Relaxed surfaces of Ca2BeSiGeO7 (P21)

Miller indices refer to the conventional cell with roughly a = 7.5 Å, b = 7.5 Å, c = 5.0 Å, beta = 90.2°. A slab's termination, or an adsorbate's site, needn't be the most stable one. Unless it was free, the lattice is the bulk crystal's, which may come from another functional.

A (10-1) slab (6 Be, 12 Ca, 6 Ge, 42 O and 6 Si atoms), relaxed in r2SCAN+rVV10:
72
Lattice="7.4624 0 0 0 8.9806 0 0 0 29.2253" pbc="T T F"
O 1.152 4.464 7.436
Ca 0.995 6.512 8.118
Ge 1.177 3.432 8.771
O 6.448 6.269 8.804
O 0.547 1.833 8.972
O 2.893 5.894 9.434
O 2.808 3.268 9.543
Be 3.642 4.551 9.713
O 0.176 4.249 10.144
Si 6.413 5.417 10.116
Ca 2.356 1.085 10.19
O 1.252 7.693 10.346
O 5.051 4.518 10.407
O 3.739 8.118 10.636
Si 2.636 6.89 10.69
Ca 6.411 2.23 10.791
O 6.415 8.918 11.167
O 6.738 6.218 11.521
Be 0.006 7.707 11.454
O 1.049 1.905 11.807
Ge 4.852 8.733 11.893
O 4.24 1.409 11.981
O 2.711 6.069 12.078
Ca 1.123 4.323 12.321
Ca 4.967 5.348 12.799
O 0.668 8.104 12.939
O 6.427 3.487 12.99
Ge 1.119 0.803 13.124
O 4.771 7.73 13.3
Be 3.716 1.853 13.507
O 2.996 3.329 13.492
O 2.606 0.755 14.034
Ca 2.547 7.365 14.219
Si 6.347 2.637 14.35
O 7.439 1.373 14.367
O 4.945 1.855 14.591
O 1.214 4.872 14.635
Si 2.616 4.089 14.876
O 3.707 5.353 14.859
Ca 6.278 8.342 15.006
O 6.337 5.971 15.192
O 6.728 3.397 15.733
Be 7.447 4.873 15.718
O 1.04 7.977 15.925
Ge 4.85 5.923 16.101
O 2.695 3.239 16.235
O 4.399 7.603 16.286
Ca 1.236 1.378 16.426
Ca 4.854 2.404 16.904
O 6.442 0.657 17.148
O 0.509 5.317 17.244
Ge 1.121 6.974 17.332
O 4.781 4.821 17.418
O 3.007 0.508 17.704
Be 3.737 8 17.771
O 2.684 6.789 18.059
Ca 2.679 4.496 18.434
Si 6.367 8.817 18.536
O 0.008 7.589 18.589
O 1.32 2.208 18.819
O 4.983 8.014 18.88
Ca 6.087 5.641 19.035
Si 2.682 1.31 19.109
O 3.908 2.477 19.082
Be 7.374 2.175 19.512
O 6.539 3.458 19.683
O 6.624 0.833 19.791
O 4.279 4.893 20.253
O 2.717 0.457 20.421
Ge 4.908 3.294 20.454
Ca 4.726 0.214 21.108
O 4.883 2.262 21.789

A (20-1) slab (8 Be, 16 Ca, 8 Ge, 56 O and 8 Si atoms), relaxed in r2SCAN+rVV10 with the first 38 atoms held:
96
Lattice="7.4624 0 0 0 12.5117 0 0 0 27.5449" pbc="T T F"
O 3.729 10.229 11.69
Ca 2.515 12.342 11.691
Ca 1.222 6.012 11.813
O 6.76 8.147 11.829
O 6.343 10.742 12.227
O 2.612 2.133 12.31
Be 3.745 3.319 12.281
O 6.424 5.067 12.28
O 2.693 7.807 12.258
Be 0.013 9.556 12.257
O 3.029 4.728 12.709
Ca 4.954 6.863 12.724
Ca 6.247 0.532 12.846
O 7.46 2.646 12.848
Ge 4.866 10.355 13.073
O 4.966 2.975 13.322
Si 6.358 3.818 13.286
O 1.047 12.414 13.524
O 0.612 9.461 13.785
O 4.344 11.876 13.76
O 4.778 8.923 14.02
O 1.235 5.85 14.223
Si 2.627 5.007 14.259
Ge 1.135 10.982 14.471
O 3.729 6.179 14.697
Ca 2.515 8.293 14.699
Ca 1.222 1.962 14.821
O 6.76 4.097 14.836
O 6.343 6.692 15.235
O 6.424 1.018 15.287
O 2.693 3.758 15.265
Be 0.013 5.507 15.264
O 2.612 10.595 15.317
Be 3.745 11.781 15.288
O 3.029 0.679 15.716
Ca 4.954 2.814 15.731
Ca 6.247 8.995 15.853
O 7.46 11.108 15.855
O 1.016 8.266 7.559
O 0.296 5.234 7.832
O 0.827 1.534 7.971
Ge 1.062 6.749 8.279
Be 6.832 1.003 8.409
Ca 1.916 3.877 8.36
O 6.646 12.039 8.625
Ca 0.702 10.214 8.729
O 5.933 2.237 8.88
O 2.681 6.146 8.892
Si 1.783 0.862 9.061
O 3.05 1.94 9.076
O 2.373 11.899 9.213
O 6.224 9.194 9.409
Be 3.622 7.223 9.514
Ca 4.96 11.042 9.609
O 3.065 8.649 9.744
Ca 6.245 4.705 9.751
O 0.142 6.837 9.886
Ge 4.616 1.954 9.976
O 5.033 6.878 10.191
Si 6.371 7.879 10.269
O 0.967 3.996 10.48
O 0.934 1.11 10.551
O 4.449 3.484 10.8
O 4.711 0.522 10.958
Si 2.614 9.066 11.232
O 1.224 9.903 11.208
Ge 1.179 2.614 11.469
Ge 4.91 6.211 16.076
O 4.955 11.434 16.337
Si 6.345 12.271 16.312
O 0.98 8.303 16.587
O 0.718 5.341 16.745
O 4.665 7.715 16.994
O 4.698 4.83 17.065
Si 2.64 0.946 17.276
O 1.302 1.947 17.354
Ge 0.885 6.872 17.569
O 3.873 1.988 17.659
O 6.796 0.176 17.801
Ca 2.514 4.12 17.794
Ca 1.229 10.295 17.936
Be 7.353 1.603 18.031
O 2.493 12.143 18.136
O 6.104 9.438 18.331
O 6.781 6.886 18.469
Si 5.514 7.963 18.483
O 6.412 2.679 18.653
O 2.202 6.589 18.665
Ca 4.434 11.123 18.816
O 2.915 9.298 18.92
Be 3.101 7.822 19.136
Ca 5.647 4.948 19.185
Ge 4.793 2.076 19.266
O 4.558 7.291 19.573
O 4.027 3.591 19.713
O 4.748 0.56 19.986

A (101) slab (6 Be, 12 Ca, 6 Ge, 42 O and 6 Si atoms), relaxed in r2SCAN+rVV10:
72
Lattice="7.4624 0 0 0 9.029 0 0 0 27.7921" pbc="T T F"
O 6.595 7.578 7.312
O 3.899 6.686 8.043
Be 0.497 7.741 8.084
O 1.307 6.367 8.301
Ca 1.031 4.088 8.364
Ge 5.37 7.515 8.486
O 0.828 0.031 8.736
O 6.385 3.924 9.073
Si 2.721 6.286 9.113
Ca 6.605 1.385 9.413
O 4.866 8.92 9.381
O 2.887 4.699 9.46
O 6.135 6.558 9.86
Ca 2.575 0.539 9.985
O 1.134 2.476 10.073
Si 6.153 4.965 10.255
O 2.732 7.173 10.472
O 4.035 2.512 10.611
Be 3.599 4.079 10.801
O 0.002 4.826 11.302
O 4.922 4.876 11.305
Ge 1.083 3.377 11.538
Ca 4.748 7.388 11.598
O 6.344 1.168 11.657
Ge 4.791 1.873 12.039
O 2.518 4.232 12.023
O 3.787 0.395 12.234
Ca 1.242 6.608 12.266
O 1.226 0.056 12.504
Be 7.444 1.088 12.85
O 0.526 2.642 13.025
O 6.409 7.052 13.162
Si 2.619 0.009 13.343
O 4.711 2.737 13.533
Ca 6.218 4.538 13.538
O 2.987 7.457 13.566
O 6.718 0.565 14.226
Ca 2.487 3.485 14.254
O 0.98 5.285 14.259
Si 6.35 8.014 14.449
O 2.678 0.971 14.63
O 4.257 5.381 14.767
Be 3.712 6.934 14.942
O 4.958 7.966 15.289
Ca 4.974 1.415 15.526
O 0.056 7.627 15.558
O 6.249 3.791 15.769
Ge 1.06 6.15 15.753
O 2.613 6.855 16.135
Ca 1.017 0.634 16.194
Ge 4.815 4.646 16.254
O 1.191 3.147 16.487
O 3.733 3.196 16.49
Be 7.33 3.944 16.991
O 0.304 5.51 17.181
O 6.463 0.85 17.32
Si 2.422 3.058 17.537
O 4.865 5.547 17.719
Ca 6.306 7.484 17.807
O 2.404 1.464 17.932
O 6.618 3.324 18.332
Ca 2.874 6.637 18.379
O 1.135 8.132 18.411
Si 6.452 1.737 18.679
O 2.654 4.099 18.719
O 4.559 7.992 19.056
Ge 1.639 0.508 19.306
Ca 4.763 3.935 19.428
O 5.038 1.656 19.491
Be 4.228 0.282 19.708
O 0.168 1.337 19.749
O 2.864 0.445 20.48

A (20-1) slab (8 Be, 16 Ca, 8 Ge, 56 O and 8 Si atoms), relaxed in r2SCAN+rVV10:
96
Lattice="7.4624 0 0 0 12.5117 0 0 0 27.1318" pbc="T T F"
O 6.02 6.568 7.055
O 5.947 0.659 7.861
Be 4.495 12.43 7.942
O 3.087 0.41 7.995
Ca 6.25 8.79 8.142
O 0.11 10.748 8.092
Ge 5.084 6.032 8.326
Ca 6.827 2.816 8.494
O 5.016 11.057 8.573
Si 6.517 11.811 8.623
O 0.807 7.927 8.793
O 4.952 4.491 9.082
O 0.613 4.808 9.112
O 4.43 7.426 9.093
Si 2.485 0.668 9.461
O 1.048 1.469 9.463
Ge 1.021 6.451 9.614
Ca 1.144 10.04 10.03
O 3.497 1.851 10.096
Ca 2.607 3.976 10.193
O 6.8 12.105 10.213
O 2.535 6.211 10.511
Be 3.69 7.352 10.547
O 2.568 11.907 10.467
O 6.288 2.256 10.61
O 6.323 9.097 10.587
Be 7.438 0.999 10.652
O 3.018 8.788 10.951
Ca 4.867 10.907 10.954
O 7.375 6.623 11.078
Ca 6.179 4.62 11.29
Ge 4.732 1.893 11.356
Si 6.303 7.815 11.549
O 4.9 6.97 11.638
O 1.002 3.965 11.881
O 0.586 1.005 12.132
O 4.294 3.454 12.058
O 4.721 0.461 12.302
Si 2.593 9.061 12.491
O 1.196 9.887 12.487
Ge 1.101 2.527 12.818
O 3.685 10.238 12.944
Ca 2.456 12.334 12.957
Ca 1.153 6.05 13.104
O 6.753 8.088 13.096
O 2.655 7.813 13.504
Be 7.439 9.523 13.508
O 6.325 10.722 13.507
O 2.594 2.153 13.625
Be 3.708 3.352 13.624
O 6.386 5.062 13.627
O 3.022 4.787 14.035
Ca 4.884 6.825 14.028
Ca 6.187 0.541 14.175
O 7.416 2.637 14.187
Ge 4.833 10.348 14.314
O 4.927 2.988 14.645
Si 6.324 3.814 14.641
O 0.99 12.414 14.83
O 4.317 11.87 15
O 0.563 9.42 15.074
O 4.733 8.909 15.251
O 1.169 5.905 15.494
Si 2.572 5.059 15.583
Ca 2.448 8.255 15.842
Ge 1.001 10.982 15.776
O 3.644 6.252 16.054
Ca 1.136 1.967 16.177
O 6.749 4.087 16.181
O 2.592 3.778 16.545
O 2.557 10.618 16.521
Be 3.706 11.875 16.48
Be 7.421 5.523 16.585
O 6.267 6.664 16.621
O 6.299 0.968 16.664
O 3.069 0.77 16.919
Ca 6.338 8.899 16.939
O 7.228 11.024 17.036
Ca 4.875 2.835 17.102
Ge 4.753 6.423 17.518
O 4.779 11.406 17.669
Si 6.216 12.207 17.671
O 0.699 5.449 18.038
O 4.344 8.066 18.02
O 1.22 8.383 18.05
O 4.538 4.947 18.339
Si 2.786 1.064 18.509
O 1.285 1.818 18.559
Ca 3.096 10.059 18.638
Ge 1.353 6.842 18.806
O 3.841 2.127 19.04
Ca 2.519 4.085 18.99
O 6.818 12.465 19.137
Be 0.763 0.445 19.19
O 2.216 12.216 19.27
O 2.289 6.306 20.077

A (10-1) slab (10 Be, 20 Ca, 10 Ge, 70 O and 10 Si atoms), relaxed in r2SCAN+rVV10 with the first 48 atoms held:
120
Lattice="7.4624 0 0 0 8.9806 0 0 0 37.6046" pbc="T T F"
O 4.966 1.858 14.67
Si 2.627 4.086 14.872
O 3.729 5.337 14.893
Ca 6.247 8.377 15.039
O 6.343 6.001 15.227
O 6.76 3.422 15.721
Be 0.013 4.893 15.652
O 1.047 8.011 15.889
O 2.693 3.246 16.238
Ge 4.866 5.919 16.154
O 4.344 7.582 16.291
Ca 1.222 1.405 16.421
Ca 4.954 2.512 16.994
O 0.612 5.316 17.124
O 6.424 0.671 17.177
Ge 1.135 6.979 17.261
O 4.778 4.887 17.526
O 3.029 0.496 17.694
Be 3.745 8.005 17.763
O 2.612 6.897 18.188
Ca 2.515 4.521 18.376
O 7.46 7.561 18.522
Si 6.358 8.812 18.543
O 1.235 2.059 18.745
O 4.966 8.03 18.859
Si 2.627 1.277 19.061
O 3.729 2.528 19.082
Ca 6.247 5.569 19.229
O 6.343 3.192 19.417
Be 0.013 2.085 19.841
O 6.76 0.613 19.91
O 1.047 5.202 20.079
Ge 4.866 3.111 20.343
O 2.693 0.437 20.428
O 4.344 4.774 20.481
Ca 1.222 7.577 20.611
Ca 4.954 8.684 21.184
O 0.612 2.507 21.313
O 6.424 6.843 21.366
Ge 1.135 4.17 21.451
O 4.778 2.078 21.715
O 3.029 6.667 21.884
Be 3.745 5.196 21.953
O 2.612 4.089 22.377
Ca 2.515 1.712 22.565
O 7.46 4.752 22.712
Si 6.358 6.003 22.733
O 1.235 8.231 22.935
O 1.178 4.455 7.441
Ca 1.013 6.505 8.123
Ge 1.194 3.424 8.777
O 6.465 6.261 8.807
O 0.568 1.824 8.978
O 2.924 5.894 9.432
O 2.819 3.267 9.566
Be 3.662 4.548 9.722
O 0.19 4.241 10.144
Si 6.429 5.411 10.121
Ca 2.368 1.079 10.199
O 1.274 7.68 10.339
O 5.069 4.51 10.414
O 3.755 8.126 10.649
Si 2.662 6.887 10.689
Ca 6.424 2.227 10.806
O 6.438 8.91 11.165
O 6.756 6.213 11.524
Be 0.031 7.7 11.452
O 1.069 1.902 11.818
Ge 4.88 8.728 11.902
O 4.287 1.406 12.021
O 2.744 6.062 12.074
Ca 1.163 4.301 12.299
Ca 4.987 5.343 12.815
O 0.706 8.1 12.926
O 6.43 3.476 12.995
Ge 1.141 0.797 13.134
O 4.795 7.726 13.31
Be 3.746 1.846 13.549
O 3.035 3.322 13.499
O 2.624 0.755 14.049
Ca 2.577 7.359 14.206
O 7.442 1.365 14.364
Si 6.356 2.634 14.359
O 1.234 4.872 14.571
O 4.965 5.217 23.034
Si 2.625 7.455 23.246
O 3.711 8.724 23.24
Ca 6.309 2.73 23.398
O 6.355 0.354 23.556
O 6.767 6.768 24.106
Be 0.015 8.244 24.056
O 1.064 2.363 24.294
Ge 4.872 0.311 24.47
O 2.699 6.614 24.61
O 4.437 1.989 24.679
Ca 1.256 4.747 24.79
Ca 4.894 5.789 25.305
O 6.475 4.027 25.53
O 0.556 8.683 25.583
Ge 1.149 1.361 25.703
O 4.8 8.187 25.787
O 3.025 3.876 26.08
Be 3.762 2.389 26.152
O 2.707 1.18 26.44
Ca 2.693 7.863 26.798
Si 6.393 3.202 26.916
O 0.024 1.963 26.956
O 1.338 5.579 27.191
O 5.006 2.409 27.265
Ca 6.099 0.029 27.405
Si 2.698 4.678 27.483
O 3.922 5.848 27.46
Be 7.393 5.542 27.883
O 6.55 6.822 28.038
O 6.655 4.196 28.172
O 4.299 8.265 28.626
O 2.734 3.828 28.798
Ge 4.925 6.665 28.828
Ca 4.745 3.584 29.482
O 4.909 5.634 30.163

A (20-1) slab (12 Be, 24 Ca, 12 Ge, 84 O and 12 Si atoms), relaxed in r2SCAN+rVV10 with the first 50 atoms held:
144
Lattice="7.4624 0 0 0 12.5117 0 0 0 33.5593" pbc="T T F"
O 0.612 9.461 13.785
O 4.344 11.876 13.76
O 4.778 8.923 14.02
O 1.235 5.85 14.223
Si 2.627 5.007 14.259
Ge 1.135 10.982 14.471
O 3.729 6.179 14.697
Ca 2.515 8.293 14.699
Ca 1.222 1.962 14.821
O 6.76 4.097 14.836
O 6.343 6.692 15.235
O 6.424 1.018 15.287
O 2.693 3.758 15.265
Be 0.013 5.507 15.264
O 2.612 10.595 15.317
Be 3.745 11.781 15.288
O 3.029 0.679 15.716
Ca 4.954 2.814 15.731
Ca 6.247 8.995 15.853
O 7.46 11.108 15.855
Ge 4.866 6.305 16.081
O 4.966 11.438 16.33
Si 6.358 12.281 16.294
O 1.047 8.365 16.532
O 0.612 5.412 16.792
O 4.344 7.826 16.767
O 4.778 4.873 17.028
O 1.235 1.8 17.23
Si 2.627 0.957 17.266
Ge 1.135 6.933 17.479
O 3.729 2.13 17.704
Ca 2.515 4.243 17.706
O 6.76 0.047 17.843
Ca 1.222 10.424 17.828
O 6.343 2.643 18.242
Be 0.013 1.457 18.271
O 2.612 6.546 18.325
Be 3.745 7.731 18.295
O 6.424 9.48 18.294
O 2.693 12.22 18.272
O 3.029 9.141 18.723
Ca 4.954 11.276 18.739
Ca 6.247 4.945 18.861
O 7.46 7.059 18.862
Ge 4.866 2.256 19.088
O 4.966 7.388 19.337
Si 6.358 8.231 19.301
O 1.047 4.315 19.539
O 0.612 1.362 19.799
O 4.344 3.777 19.774
O 0.971 8.292 7.595
O 0.276 5.255 7.898
O 0.924 1.504 8.042
Ge 1.043 6.778 8.319
Ca 1.923 3.882 8.382
Be 6.928 1.01 8.485
O 6.634 12.062 8.666
Ca 0.675 10.243 8.776
O 2.667 6.164 8.876
O 3.194 1.939 9.014
O 6.078 2.274 8.984
Si 1.941 0.844 9.09
O 2.49 11.862 9.175
Be 3.619 7.22 9.505
O 6.173 9.226 9.451
Ca 4.875 11.068 9.535
O 3.084 8.653 9.747
Ca 6.295 4.718 9.775
O 0.139 6.906 9.945
Ge 4.7 1.985 9.997
O 5.022 6.855 10.164
Si 6.316 7.901 10.296
O 1.039 4.015 10.5
O 1.181 1.094 10.603
O 4.488 3.511 10.821
O 4.741 0.557 10.991
Si 2.595 9.06 11.223
O 1.165 9.815 11.186
Ge 1.284 2.635 11.485
O 3.68 10.26 11.691
Ca 1.148 6.103 11.878
O 6.591 8.157 11.892
Ca 2.708 12.394 11.94
Be 3.828 3.398 12.307
O 6.464 5.084 12.299
O 2.701 7.819 12.266
Be 7.432 9.546 12.256
O 6.358 10.787 12.295
O 2.667 2.251 12.459
O 7.456 2.605 12.741
O 3.056 4.789 12.705
Ca 4.911 6.831 12.729
Ca 6.184 0.545 12.868
Ge 4.861 10.331 13.044
Si 6.392 3.814 13.272
O 5 2.985 13.357
O 1.048 12.435 13.54
O 4.779 0.803 20.019
O 1.269 10.253 20.203
Si 2.661 9.424 20.287
Ge 1.129 2.906 20.515
Ca 2.453 0.181 20.692
Ca 1.18 6.406 20.83
O 3.725 10.633 20.819
O 6.787 8.449 20.855
O 6.398 10.987 21.1
O 2.627 2.451 21.264
Be 3.701 3.692 21.303
O 6.433 5.419 21.294
O 2.733 8.153 21.26
Be 0.097 9.839 21.252
Ca 6.439 0.844 21.619
O 2.86 5.08 21.667
Ca 4.879 7.135 21.681
O 7.411 2.978 21.869
Ge 5.015 10.603 22.075
Si 6.326 4.178 22.336
O 4.896 3.422 22.374
O 1.01 0.169 22.568
O 0.757 9.727 22.738
O 4.913 12.144 22.956
O 4.77 9.223 23.059
Si 2.585 5.337 23.264
O 1.291 6.383 23.395
O 3.87 6.332 23.614
Ge 0.969 11.253 23.562
O 6.815 4.585 23.812
Ca 2.564 8.52 23.785
Ca 1.144 2.17 24.024
O 2.442 4.012 24.108
Be 7.35 6.018 24.055
O 6.222 1.376 24.384
O 6.925 11.298 24.546
Si 5.672 12.394 24.469
O 2.347 10.963 24.575
O 6.398 7.074 24.683
Ca 4.406 2.995 24.783
O 2.902 1.176 24.893
Be 3.197 12.228 25.074
Ge 4.774 6.46 25.24
Ca 5.654 9.356 25.178
O 4.655 11.734 25.517
O 4.007 7.983 25.661
O 4.703 4.946 25.964
